Relaxed structures: Zn0.1875Cd0.8125Se/Hg0.125Zn0.375Cd0.125Mg0.375S0.1875Se0.8125 on InP(001)

Each layer is strained to the substrate's lattice, and an alloy is one quasirandom cell.

Bulk Hg0.125Zn0.375Cd0.125Mg0.375S0.1875Se0.8125, strained in its (001) plane (2 Cd, 2 Hg, 6 Mg, 3 S, 13 Se and 6 Zn atoms), relaxed in r2SCAN+rVV10:
32
Lattice="8.3226 0 0 0 8.3226 0 0 0 11.4869" pbc="T T T"
Zn 8.292 0.031 0.607
Zn 0.028 4.125 0.66
Mg 4.103 4.178 0.729
Mg 4.18 8.32 0.652
Se 2.003 0.096 1.979
S 1.987 4.066 1.977
Se 6.311 4.24 2.052
Se 6.312 8.225 2.061
Hg 2.107 6.198 3.444
Mg 2 2.147 3.519
Zn 6.277 6.222 3.477
Cd 6.293 2.076 3.568
Se 8.229 6.244 4.922
S 0.063 2.07 4.983
Se 4.086 2.085 5.031
Se 4.311 6.235 4.977
Cd 8.304 0.032 6.489
Hg 8.306 4.132 6.511
Mg 4.201 4.163 6.508
Mg 4.182 8.32 6.51
Se 2.142 4.206 8.037
Se 2.113 8.284 8.022
Se 6.219 0.026 8.101
Se 6.208 4.135 8.113
Zn 6.269 6.238 9.414
Zn 2.057 6.251 9.383
Mg 1.971 2.08 9.473
Zn 6.317 2.085 9.496
Se 4.15 6.229 10.703
Se 4.208 2.106 10.756
Se 0.015 6.229 10.779
S 8.24 2.089 10.859

A superlattice of the two layers (23 Cd, 3 Hg, 9 Mg, 5 S, 43 Se and 13 Zn atoms), relaxed in r2SCAN:
96
Lattice="8.3226 0 0 0 8.3226 0 0 0 35.9002" pbc="T T T"
Zn 0.004 0.058 0.704
Cd 8.316 4.111 0.708
Cd 4.179 4.187 0.768
Cd 4.159 8.32 0.755
Se 6.376 0.026 2.205
Se 1.948 8.316 2.207
Se 2.061 4.176 2.32
Se 6.272 4.156 2.344
Cd 6.324 2.047 3.906
Cd 2.002 2.052 3.867
Cd 1.986 6.279 3.889
Cd 6.337 6.294 3.868
Se 4.153 2.074 5.373
Se 4.167 6.257 5.352
Se 0.013 2.081 5.618
Se 8.318 6.25 5.623
Zn 0.003 0.006 6.97
Zn 0.001 4.163 6.975
Cd 4.159 4.172 6.959
Cd 4.16 8.319 6.966
Se 1.97 -0.001 8.418
Se 6.353 0 8.414
Se 1.965 4.164 8.442
Se 6.356 4.163 8.436
Cd 2.009 2.065 10.045
Cd 6.304 2.067 10.039
Cd 2.009 6.258 10.047
Cd 6.308 6.256 10.043
Se 4.159 2.075 11.561
Se 4.159 6.24 11.562
Se 8.315 1.962 11.74
Se 8.318 6.351 11.744
Cd 0 4.155 13.193
Cd 4.155 4.157 13.171
Cd 4.162 8.319 13.187
Zn 8.305 8.318 13.212
Se 1.963 0.004 14.663
Se 6.345 8.308 14.687
Se 2.08 4.142 14.783
Se 6.235 4.163 14.775
Cd 6.289 2.055 16.331
Cd 2.026 6.271 16.315
Cd 2.018 2.034 16.358
Cd 6.294 6.254 16.363
Se 4.165 2.069 17.88
Se 4.141 6.237 17.875
Se 8.303 2.069 18.042
Se 0.02 6.219 18.028
Mg 4.083 4.155 19.341
Mg 4.165 8.31 19.318
Zn 0.045 4.152 19.408
Zn 8.309 8.293 19.367
Se 2.031 0.093 20.708
S 2.022 4.074 20.687
Se 6.274 4.236 20.725
Se 6.284 8.223 20.755
Mg 2 2.16 22.226
Hg 2.143 6.198 22.165
Zn 6.267 6.216 22.167
Cd 6.272 2.081 22.259
Se 8.232 6.241 23.603
S 0.051 2.071 23.667
Se 4.078 2.083 23.741
Se 4.33 6.233 23.699
Cd 8.309 0.03 25.176
Hg 8.303 4.133 25.2
Mg 4.196 4.163 25.205
Mg 4.195 8.317 25.212
Se 2.144 4.2 26.725
Se 2.124 8.282 26.712
Se 6.224 0.026 26.795
Se 6.202 4.137 26.798
Zn 2.072 6.245 28.07
Zn 6.264 6.235 28.102
Mg 2.01 2.078 28.159
Zn 6.314 2.092 28.181
Se 0.019 6.227 29.447
Se 4.154 6.213 29.414
Se 4.222 2.112 29.476
S 8.257 2.098 29.513
Zn 8.295 0.04 30.736
Zn 0.029 4.125 30.809
Mg 4.187 8.309 30.836
Mg 4.112 4.176 30.953
Se 1.989 0.108 32.118
S 1.961 4.065 32.161
Se 6.335 8.237 32.207
Se 6.352 4.256 32.254
Hg 2.024 6.223 33.592
Mg 1.936 2.132 33.677
Cd 6.34 2.064 33.736
Zn 6.337 6.268 33.656
Se 4.285 6.245 35.02
Se 4.073 2.102 35.073
S 0.064 1.967 35.239
Se 8.23 6.344 35.198
